Relaxed structures from a DFT study of Sc substituting for Al at the Σ3 (112)[1-10] symmetric tilt grain boundary in L12 Al3Sc

They can include metastable forms and reference structures, such as a clean host or a free molecule. Learned potentials proposed many of the starting structures, and made any amorphous part.

A periodic cell (Al179Sc61), relaxed in r2SCAN with the first 40 atoms held:
240
Lattice="11.5587 7.0782 0 -11.5587 7.0782 0 0 0 25.6101" pbc="T T T"
Sc 0 2.244 0.125
Sc 0 9.322 0.125
Al -7.167 4.613 0.354
Al -4.392 4.613 0.354
Al 4.392 4.613 0.354
Al 7.167 4.613 0.354
Al -1.486 4.699 0.416
Al 1.485 4.699 0.416
Al -1.486 11.777 0.416
Al 1.485 11.777 0.416
Sc -2.957 2.21 0.86
Sc 2.957 2.21 0.86
Al -5.78 9.195 0.866
Al 5.779 9.195 0.866
Sc -2.957 9.288 0.86
Sc 2.957 9.288 0.86
Al -10.169 7.025 1.826
Al -1.39 7.025 1.826
Al 1.39 7.025 1.826
Al 10.169 7.025 1.826
Al -7.186 6.944 1.862
Al -4.374 6.944 1.862
Al 4.373 6.943 1.862
Al 7.185 6.943 1.862
Al -5.78 4.835 23.697
Sc -2.883 4.805 23.654
Sc 2.883 4.805 23.654
Al 5.779 4.835 23.697
Sc -2.883 11.883 23.654
Sc 2.883 11.883 23.654
Al 0 4.733 23.753
Al 0 11.811 23.753
Al -9.997 7.127 24.718
Al -1.562 7.127 24.718
Al 1.562 7.127 24.718
Al 9.997 7.127 24.718
Al -7.208 7.172 24.718
Al -4.351 7.172 24.718
Al 4.351 7.172 24.718
Al 7.208 7.172 24.718
Al -2.9 4.581 2.745
Al 2.902 4.579 2.743
Al -2.899 11.658 2.744
Al 2.902 11.66 2.744
Sc -5.779 4.571 2.78
Sc 0.001 4.623 2.779
Sc 5.78 4.569 2.78
Sc 0.002 11.701 2.78
Al -1.422 2.228 3.406
Al 1.424 2.229 3.407
Al -1.422 9.305 3.406
Al 1.424 9.308 3.407
Al -7.221 9.287 3.47
Al -4.336 9.288 3.471
Al 4.336 9.288 3.466
Al 7.224 9.289 3.467
Al -0.001 6.995 4.348
Al 0.004 14.072 4.349
Sc -8.671 6.98 4.362
Al -5.779 6.975 4.358
Sc -2.886 6.981 4.363
Sc 2.884 6.979 4.354
Al 5.78 6.976 4.352
Sc 8.677 6.979 4.354
Al -7.222 4.631 5.231
Al -4.333 4.631 5.23
Al -1.445 4.637 5.221
Al 1.445 4.635 5.218
Al 4.334 4.627 5.224
Al 7.228 4.627 5.223
Al -1.441 11.714 5.219
Al 1.449 11.713 5.22
Al -2.881 2.272 5.983
Sc 0.002 2.271 5.976
Al 2.886 2.272 5.992
Sc -5.778 9.335 6.004
Al -2.883 9.35 5.992
Sc 0 9.35 5.976
Sc 5.78 9.339 5.992
Al 2.884 9.352 5.984
Al 4.331 6.981 6.849
Al 7.23 6.982 6.849
Al -10.109 6.989 6.868
Al -7.225 6.978 6.873
Al -4.332 6.978 6.872
Al -1.446 6.99 6.868
Al 1.436 6.987 6.859
Al 10.127 6.987 6.859
Al -0.003 4.638 7.74
Sc 2.89 4.636 7.748
Al 5.781 4.625 7.735
Sc -2.887 11.714 7.747
Al 0.006 11.716 7.74
Al -5.777 4.622 7.76
Sc -2.891 4.636 7.759
Sc 2.896 11.713 7.76
Al -1.43 2.267 8.475
Al 1.441 2.271 8.489
Al -7.222 9.34 8.495
Al -4.335 9.341 8.498
Al -1.437 9.349 8.488
Al 1.432 9.347 8.477
Al 4.331 9.328 8.465
Al 7.23 9.329 8.466
Sc 5.781 6.981 9.335
Al -8.646 6.99 9.394
Sc -5.778 6.997 9.364
Al -2.909 6.991 9.396
Sc -0.02 7.005 9.384
Al 2.882 6.989 9.357
Al 8.681 6.989 9.356
Sc 0.024 14.084 9.383
Al 1.459 4.716 10.337
Al 4.31 4.711 10.338
Al 7.253 4.711 10.336
Al -1.454 11.795 10.336
Al -1.498 4.71 10.358
Al 1.503 11.787 10.358
Al -7.194 4.682 10.461
Al -4.359 4.682 10.463
Sc -2.88 2.287 10.85
Sc 2.889 2.326 10.89
Al 0 2.354 10.949
Sc -2.886 9.406 10.889
Al 0.003 9.433 10.949
Sc 2.885 9.365 10.851
Al 5.781 9.363 10.881
Al -5.778 9.406 10.958
Al -9.991 7.029 11.912
Al -7.212 6.985 11.935
Al -4.343 6.985 11.934
Al -1.564 7.028 11.912
Al 1.504 7.047 11.893
Al 4.28 7.043 11.873
Al 7.284 7.043 11.873
Al 10.06 7.046 11.893
Sc -0.003 4.813 12.898
Sc 5.782 4.807 12.882
Sc 0.008 11.892 12.898
Al 1.451 2.343 13.245
Al -1.482 2.369 13.228
Al -7.226 9.416 13.245
Al -4.329 9.417 13.245
Al -1.446 9.421 13.244
Al 1.487 9.447 13.229
Al 4.388 9.53 13.168
Al 7.176 9.529 13.168
Sc -2.953 4.845 13.67
Sc 2.893 4.823 13.657
Al -5.778 4.931 13.688
Sc -2.89 11.903 13.655
Sc 2.956 11.923 13.671
Al -10.173 7.097 14.639
Al -1.382 7.099 14.639
Al 1.39 7.11 14.627
Al 4.4 7.131 14.612
Al 7.165 7.13 14.612
Al 10.174 7.111 14.626
Al -7.187 7.156 14.699
Al -4.367 7.156 14.699
Al -2.905 2.467 15.541
Al 2.908 9.544 15.543
Sc -0.009 2.436 15.598
Al 2.885 2.471 15.578
Sc -5.777 9.529 15.613
Al -2.883 9.55 15.578
Sc 0.012 9.512 15.598
Sc 5.781 9.556 15.578
Al -1.423 4.828 16.218
Al 1.425 4.832 16.216
Al 4.358 4.846 16.204
Al 7.204 4.847 16.203
Al -1.421 11.91 16.215
Al 1.427 11.907 16.217
Al -7.226 4.835 16.292
Al -4.33 4.836 16.292
Sc 2.893 7.16 17.149
Al 5.781 7.162 17.137
Sc 8.668 7.162 17.147
Al -0.005 0.068 17.158
Al 0.007 7.147 17.16
Sc -8.679 7.157 17.179
Al -5.778 7.158 17.181
Sc -2.877 7.159 17.178
Al -1.452 2.432 18.028
Al 1.439 2.428 18.038
Al -7.229 9.517 18.04
Al -4.328 9.516 18.042
Al -1.438 9.507 18.036
Al 1.451 9.508 18.03
Al 4.334 9.517 18.026
Al 7.224 9.517 18.027
Sc -5.779 4.815 18.812
Al -2.88 4.8 18.8
Sc 0.002 4.798 18.782
Al 2.886 4.802 18.78
Sc 5.78 4.817 18.78
Al -2.885 11.88 18.779
Sc 0.001 11.876 18.781
Al 2.881 11.879 18.801
Al -10.123 7.171 19.68
Al -7.233 7.184 19.674
Al -4.325 7.185 19.674
Al -1.434 7.172 19.679
Al 1.445 7.17 19.671
Al 4.329 7.18 19.655
Al 7.23 7.181 19.654
Al 10.115 7.171 19.67
Al -0.002 2.446 20.556
Sc -2.895 2.454 20.567
Sc 2.892 2.456 20.57
Sc -2.892 9.535 20.57
Al 0.002 9.524 20.556
Sc 2.895 9.532 20.568
Al 5.779 9.548 20.552
Al -5.779 9.554 20.558
Al -7.228 4.844 21.282
Al -4.329 4.845 21.28
Al -1.43 4.82 21.287
Al 1.435 4.824 21.281
Al 4.332 4.847 21.273
Al 7.228 4.847 21.271
Al -1.435 11.902 21.281
Al 1.43 11.9 21.286
Sc -5.778 7.199 22.145
Sc 5.78 7.2 22.136
Sc -0.002 0.09 22.211
Al -8.657 7.196 22.19
Al -2.902 7.196 22.189
Sc 0.002 7.168 22.212
Al 2.904 7.195 22.187
Al 8.655 7.195 22.186
Al -1.494 2.38 23.176
Al 1.493 2.38 23.178
Al -1.495 9.458 23.178
Al 1.494 9.458 23.177
Al -7.201 9.492 23.286
Al -4.36 9.493 23.285
Al 4.359 9.491 23.281
Al 7.198 9.492 23.281

A periodic cell (Al179Sc61), relaxed in r2SCAN with the first 40 atoms held:
240
Lattice="11.5587 7.0782 0 -11.5587 7.0782 0 0 0 25.6101" pbc="T T T"
Sc 0 2.244 0.125
Sc 0 9.322 0.125
Al -7.167 4.613 0.354
Al -4.392 4.613 0.354
Al 4.392 4.613 0.354
Al 7.167 4.613 0.354
Al -1.486 4.699 0.416
Al 1.485 4.699 0.416
Al -1.486 11.777 0.416
Al 1.485 11.777 0.416
Sc -2.957 2.21 0.86
Sc 2.957 2.21 0.86
Al -5.78 9.195 0.866
Al 5.779 9.195 0.866
Sc -2.957 9.288 0.86
Sc 2.957 9.288 0.86
Al -10.169 7.025 1.826
Al -1.39 7.025 1.826
Al 1.39 7.025 1.826
Al 10.169 7.025 1.826
Al -7.186 6.944 1.862
Al -4.374 6.944 1.862
Al 4.373 6.943 1.862
Al 7.185 6.943 1.862
Al -5.78 4.835 23.697
Sc -2.883 4.805 23.654
Sc 2.883 4.805 23.654
Al 5.779 4.835 23.697
Sc -2.883 11.883 23.654
Sc 2.883 11.883 23.654
Al 0 4.733 23.753
Al 0 11.811 23.753
Al -9.997 7.127 24.718
Al -1.562 7.127 24.718
Al 1.562 7.127 24.718
Al 9.997 7.127 24.718
Al -7.208 7.172 24.718
Al -4.351 7.172 24.718
Al 4.351 7.172 24.718
Al 7.208 7.172 24.718
Al -2.895 4.577 2.741
Al 2.906 4.577 2.739
Al -2.894 11.652 2.742
Al 2.906 11.652 2.741
Sc -5.774 4.566 2.774
Sc 0.005 4.62 2.774
Sc 5.785 4.565 2.775
Sc 0.006 11.695 2.775
Al -1.415 2.224 3.398
Al 1.43 2.227 3.4
Al -1.415 9.301 3.406
Al 1.428 9.304 3.407
Al -7.216 9.283 3.464
Al -4.327 9.284 3.468
Al 4.342 9.283 3.465
Al 7.23 9.284 3.462
Sc -8.667 6.971 4.35
Al -5.771 6.968 4.349
Al 0.009 6.99 4.349
Al 5.789 6.968 4.345
Sc 8.688 6.972 4.345
Al 0.01 14.065 4.341
Sc -2.876 6.974 4.353
Sc 2.891 6.972 4.356
Al -7.215 4.619 5.222
Al -4.321 4.621 5.218
Al -1.431 4.633 5.214
Al 1.455 4.628 5.206
Al 4.346 4.618 5.217
Al 7.242 4.617 5.218
Al -1.434 11.705 5.219
Al 1.455 11.703 5.216
Al -2.863 2.263 5.967
Sc 0.017 2.266 5.958
Al 2.897 2.261 5.976
Sc -5.767 9.322 5.991
Al -2.87 9.342 5.987
Sc 0.011 9.343 5.977
Al 2.894 9.344 5.976
Sc 5.794 9.325 5.986
Al 4.339 6.966 6.848
Al 7.259 6.97 6.828
Al 10.145 6.974 6.846
Al -10.099 6.974 6.854
Al -7.217 6.962 6.85
Al -4.315 6.969 6.855
Al -1.427 6.986 6.864
Al 1.455 6.98 6.865
Al -5.762 4.607 7.738
Sc -2.872 4.632 7.742
Al 0.017 4.637 7.728
Sc 2.897 4.618 7.719
Al 5.789 4.599 7.726
Al 0.014 11.703 7.739
Sc -2.888 11.705 7.769
Sc 2.908 11.694 7.751
Al -1.395 2.262 8.447
Al 7.266 9.335 8.449
Al 1.457 2.258 8.464
Al -7.215 9.319 8.467
Al -4.323 9.311 8.47
Al -1.426 9.34 8.487
Al 1.449 9.329 8.481
Al 4.344 9.305 8.45
Sc -5.768 6.963 9.327
Sc 5.849 6.978 9.279
Al 8.732 7.007 9.329
Al 2.971 6.937 9.435
Al -8.636 6.963 9.376
Al -2.885 6.987 9.367
Sc 0.026 6.995 9.401
Sc 0.047 14.072 9.376
Al -1.461 4.727 10.33
Al 1.517 4.71 10.336
Al 4.377 4.651 10.328
Al -7.181 4.672 10.448
Al -4.341 4.682 10.433
Al -1.488 11.804 10.368
Al 1.5 11.774 10.353
Al 7.16 4.72 10.538
Sc -2.81 2.338 10.82
Sc 2.903 9.365 10.842
Al 5.805 9.384 10.83
Sc 2.894 2.282 10.854
Al 0.033 2.366 10.931
Al -5.787 9.326 10.906
Sc -2.892 9.386 10.86
Al 0.012 9.426 10.958
Al 7.521 7.077 11.81
Al -9.972 7.019 11.914
Al -7.2 6.97 11.916
Al -4.344 6.981 11.912
Al -1.554 7.042 11.906
Al 1.655 7.014 11.919
Al 10.137 7.069 11.885
Sc 4.766 6.95 12.13
Sc 0.007 4.828 12.893
Sc 0.009 11.889 12.923
Al 7.163 9.504 13.134
Al -1.467 2.381 13.219
Al 1.483 2.363 13.23
Al -1.487 9.449 13.228
Al 1.51 9.438 13.227
Al -7.192 9.48 13.194
Al -4.402 9.518 13.182
Al 4.355 9.607 13.165
Sc -2.985 11.942 13.637
Al -5.797 4.943 13.689
Sc -2.966 4.851 13.656
Sc 2.938 11.953 13.703
Sc 2.929 4.817 13.753
Al 5.727 4.804 13.856
Al -10.184 7.121 14.642
Al -1.398 7.114 14.627
Al 1.391 7.111 14.648
Al 10.146 7.12 14.613
Al 7.09 7.162 14.601
Al -7.199 7.185 14.689
Al -4.38 7.189 14.67
Al 4.26 7.181 14.829
Al -2.924 2.482 15.533
Sc -0.015 2.449 15.59
Al 2.875 2.467 15.582
Sc -5.798 9.548 15.619
Sc -0.002 9.52 15.587
Al -2.91 9.568 15.555
Al 2.881 9.575 15.591
Sc 5.755 9.557 15.574
Al -1.445 4.837 16.219
Al -1.442 11.922 16.2
Al 1.405 11.922 16.229
Al -4.352 4.85 16.276
Al 1.402 4.839 16.256
Al -7.238 4.852 16.302
Al 7.204 4.85 16.291
Al 4.301 4.824 16.366
Sc 8.641 7.175 17.14
Al -0.025 0.084 17.158
Sc -8.692 7.17 17.186
Al -5.792 7.173 17.177
Sc -2.899 7.174 17.167
Al -0.022 7.163 17.17
Sc 2.847 7.176 17.229
Al 5.751 7.172 17.185
Al -1.467 2.441 18.027
Al 1.423 2.439 18.044
Al -4.342 9.53 18.048
Al -1.457 9.526 18.031
Al 1.427 9.531 18.045
Al 7.206 9.53 18.028
Al -7.242 9.527 18.061
Al 4.318 9.538 18.054
Sc -5.788 4.831 18.815
Al -2.895 4.81 18.795
Sc -0.017 4.809 18.793
Al 2.865 4.807 18.83
Sc 5.776 4.824 18.843
Al -2.89 11.898 18.798
Sc -0.016 11.893 18.784
Al 2.868 11.893 18.808
Al -10.136 7.182 19.684
Al -7.243 7.191 19.681
Al -4.334 7.193 19.673
Al -1.452 7.185 19.68
Al 1.421 7.183 19.698
Al 4.319 7.196 19.687
Al 7.227 7.196 19.67
Al 10.104 7.185 19.67
Sc -2.906 2.465 20.571
Al -0.014 2.452 20.558
Sc 2.88 2.461 20.583
Sc -2.903 9.544 20.575
Al -0.012 9.537 20.563
Sc 2.883 9.543 20.585
Al -5.787 9.557 20.574
Al 5.769 9.562 20.561
Al -1.441 4.829 21.288
Al 1.419 4.827 21.295
Al -7.234 4.854 21.285
Al -4.335 4.854 21.281
Al 4.325 4.851 21.293
Al 7.227 4.855 21.287
Al -1.44 11.91 21.285
Al 1.421 11.91 21.289
Sc -5.783 7.203 22.149
Sc 5.777 7.206 22.144
Sc -0.007 0.096 22.215
Al -8.662 7.2 22.196
Al -2.908 7.201 22.193
Sc -0.007 7.174 22.218
Al 2.898 7.202 22.2
Al 8.651 7.202 22.191
Al -1.499 2.383 23.18
Al 1.489 2.382 23.185
Al -1.498 9.461 23.182
Al 1.489 9.461 23.186
Al -7.204 9.493 23.294
Al -4.362 9.495 23.295
Al 4.357 9.494 23.296
Al 7.195 9.495 23.296

A periodic cell (Al179Sc61), relaxed in r2SCAN with the first 40 atoms held:
240
Lattice="11.5587 7.0782 0 -11.5587 7.0782 0 0 0 25.6101" pbc="T T T"
Sc 0 2.244 0.125
Sc 0 9.322 0.125
Al -7.167 4.613 0.354
Al -4.392 4.613 0.354
Al 4.392 4.613 0.354
Al 7.167 4.613 0.354
Al -1.486 4.699 0.416
Al 1.485 4.699 0.416
Al -1.486 11.777 0.416
Al 1.485 11.777 0.416
Sc -2.957 2.21 0.86
Sc 2.957 2.21 0.86
Al -5.78 9.195 0.866
Al 5.779 9.195 0.866
Sc -2.957 9.288 0.86
Sc 2.957 9.288 0.86
Al -10.169 7.025 1.826
Al -1.39 7.025 1.826
Al 1.39 7.025 1.826
Al 10.169 7.025 1.826
Al -7.186 6.944 1.862
Al -4.374 6.944 1.862
Al 4.373 6.943 1.862
Al 7.185 6.943 1.862
Al -5.78 4.835 23.697
Sc -2.883 4.805 23.654
Sc 2.883 4.805 23.654
Al 5.779 4.835 23.697
Sc -2.883 11.883 23.654
Sc 2.883 11.883 23.654
Al 0 4.733 23.753
Al 0 11.811 23.753
Al -9.997 7.127 24.718
Al -1.562 7.127 24.718
Al 1.562 7.127 24.718
Al 9.997 7.127 24.718
Al -7.208 7.172 24.718
Al -4.351 7.172 24.718
Al 4.351 7.172 24.718
Al 7.208 7.172 24.718
Al -2.901 4.572 2.743
Al 2.901 4.568 2.742
Al -2.902 11.649 2.745
Al 2.9 11.646 2.742
Sc -5.78 4.559 2.773
Sc -0.002 4.613 2.774
Sc 5.779 4.56 2.78
Sc 0 11.692 2.777
Al -1.427 2.216 3.408
Al 1.42 2.219 3.406
Al -1.426 9.297 3.408
Al 1.422 9.297 3.406
Al -7.225 9.276 3.468
Al -4.338 9.278 3.471
Al 4.337 9.275 3.468
Al 7.223 9.277 3.468
Al -5.782 6.959 4.35
Al -0.002 6.981 4.344
Al -0.004 14.056 4.348
Sc -8.679 6.96 4.35
Sc -2.886 6.968 4.357
Sc 2.883 6.96 4.352
Al 5.78 6.96 4.351
Sc 8.674 6.963 4.358
Al -7.224 4.606 5.22
Al -4.334 4.61 5.221
Al -1.447 4.619 5.216
Al 1.436 4.616 5.21
Al 4.333 4.603 5.224
Al 7.223 4.607 5.236
Al -1.446 11.696 5.223
Al 1.445 11.693 5.216
Al 2.876 2.244 5.977
Al -2.882 2.25 5.981
Sc -0.007 2.25 5.972
Sc -5.784 9.311 6.001
Al -2.888 9.329 5.997
Sc 0 9.332 5.969
Al 2.881 9.33 5.98
Sc 5.783 9.307 5.995
Al -7.236 6.945 6.846
Al 4.327 6.946 6.848
Al 7.234 6.949 6.862
Al -10.123 6.959 6.863
Al -4.33 6.955 6.854
Al -1.435 6.963 6.861
Al 1.433 6.966 6.857
Al 10.114 6.962 6.876
Al -5.78 4.579 7.735
Al -0.007 4.615 7.739
Sc 2.866 4.6 7.718
Al 0.002 11.692 7.745
Sc -2.891 4.608 7.753
Al 5.775 4.58 7.809
Sc -2.893 11.68 7.761
Sc 2.894 11.683 7.752
Al -1.429 2.239 8.474
Al 1.43 2.233 8.47
Al -7.243 9.285 8.457
Al -4.355 9.321 8.512
Al -1.425 9.316 8.468
Al 1.437 9.322 8.476
Al 4.325 9.304 8.452
Al 7.249 9.298 8.467
Sc -5.787 6.912 9.31
Al 2.885 6.952 9.345
Sc 5.764 6.994 9.325
Al -8.66 6.946 9.375
Al -2.906 6.95 9.366
Al 8.648 6.94 9.406
Sc -0.002 6.984 9.4
Sc 0.01 14.062 9.406
Al 4.27 4.649 10.309
Al 1.482 4.688 10.341
Al -1.456 11.738 10.318
Al -1.483 4.702 10.361
Al 1.503 11.756 10.367
Al -7.196 4.653 10.451
Al -4.35 4.663 10.465
Sc 7.108 4.673 10.819
Sc 2.917 9.32 10.846
Sc -2.86 2.304 10.853
Al 0.007 2.349 10.948
Sc 2.876 2.263 10.852
Al -5.804 9.201 10.895
Sc -2.853 9.299 10.851
Al 5.794 9.369 10.884
Al 0.027 9.412 10.953
Al 4.429 6.889 11.892
Al -9.992 7.023 11.916
Al -7.213 6.965 11.92
Al -4.33 6.957 11.918
Al -1.54 7.009 11.917
Al 1.595 7.007 11.909
Al 9.987 7 11.899
Al 7.251 7.155 12
Sc 0.017 4.821 12.92
Sc 0.004 11.896 12.908
Al -4.39 9.601 13.14
Al -1.475 2.372 13.228
Al 1.492 2.368 13.23
Al -1.469 9.446 13.23
Al 1.513 9.442 13.219
Al -7.164 9.521 13.184
Al 4.41 9.543 13.164
Al 7.177 9.575 13.177
Sc -2.949 4.872 13.671
Sc 2.976 4.854 13.681
Al -5.778 4.982 13.682
Al 5.823 4.962 13.706
Sc 2.959 11.947 13.678
Sc -2.931 11.961 13.757
Al -10.164 7.128 14.642
Al -1.37 7.127 14.632
Al 1.403 7.125 14.629
Al 10.183 7.14 14.641
Al -7.182 7.209 14.689
Al -4.364 7.229 14.659
Al 4.394 7.212 14.654
Al 7.206 7.24 14.728
Al -2.895 2.514 15.566
Sc 0.005 2.462 15.592
Al 2.903 2.5 15.565
Sc 0.012 9.546 15.584
Sc -5.776 9.59 15.599
Al -2.896 9.588 15.553
Al 2.908 9.59 15.553
Sc 5.78 9.609 15.596
Al -1.414 4.861 16.22
Al 1.429 4.859 16.221
Al 1.431 11.938 16.231
Al -7.222 4.883 16.292
Al -4.331 4.888 16.282
Al 4.339 4.871 16.294
Al 7.23 4.88 16.301
Al -1.416 11.938 16.251
Al 0.007 0.1 17.171
Sc -8.672 7.192 17.18
Al -5.777 7.201 17.173
Sc -2.88 7.199 17.156
Al 0.008 7.178 17.158
Sc 2.893 7.193 17.16
Al 5.789 7.205 17.174
Sc 8.687 7.199 17.188
Al -1.439 2.463 18.038
Al 1.449 2.46 18.038
Al -7.223 9.548 18.045
Al -4.329 9.549 18.045
Al -1.438 9.539 18.033
Al 1.449 9.537 18.032
Al 4.337 9.548 18.04
Al 7.23 9.555 18.046
Sc -5.777 4.847 18.812
Al -2.878 4.831 18.796
Sc 0.004 4.826 18.786
Al 2.884 4.83 18.796
Sc 5.783 4.845 18.813
Al -2.876 11.907 18.811
Sc 0.006 11.902 18.794
Al 2.885 11.907 18.803
Al -10.116 7.195 19.685
Al -7.227 7.208 19.675
Al -4.323 7.209 19.669
Al -1.436 7.195 19.676
Al 1.444 7.193 19.676
Al 4.329 7.207 19.67
Al 7.236 7.209 19.675
Al 10.124 7.197 19.687
Sc -2.89 2.476 20.578
Al 0.003 2.466 20.563
Sc 2.896 2.474 20.578
Al 0.003 9.54 20.557
Al -5.776 9.569 20.564
Sc -2.89 9.551 20.579
Sc 2.895 9.55 20.575
Al 5.782 9.572 20.563
Al -1.43 4.84 21.286
Al 1.433 4.84 21.286
Al -7.227 4.863 21.282
Al -4.327 4.865 21.279
Al 4.331 4.863 21.281
Al 7.232 4.863 21.281
Al -1.43 11.916 21.289
Al 1.433 11.916 21.289
Sc -5.776 7.211 22.146
Sc 5.782 7.211 22.143
Sc 0.002 0.101 22.217
Al -8.653 7.206 22.196
Al -2.901 7.205 22.193
Sc 0.002 7.178 22.213
Al 2.905 7.205 22.193
Al 8.657 7.206 22.195
Al -1.493 2.385 23.184
Al 1.495 2.385 23.185
Al -1.493 9.463 23.183
Al 1.495 9.462 23.183
Al -7.2 9.496 23.297
Al -4.359 9.497 23.294
Al 4.359 9.496 23.295
Al 7.199 9.497 23.294
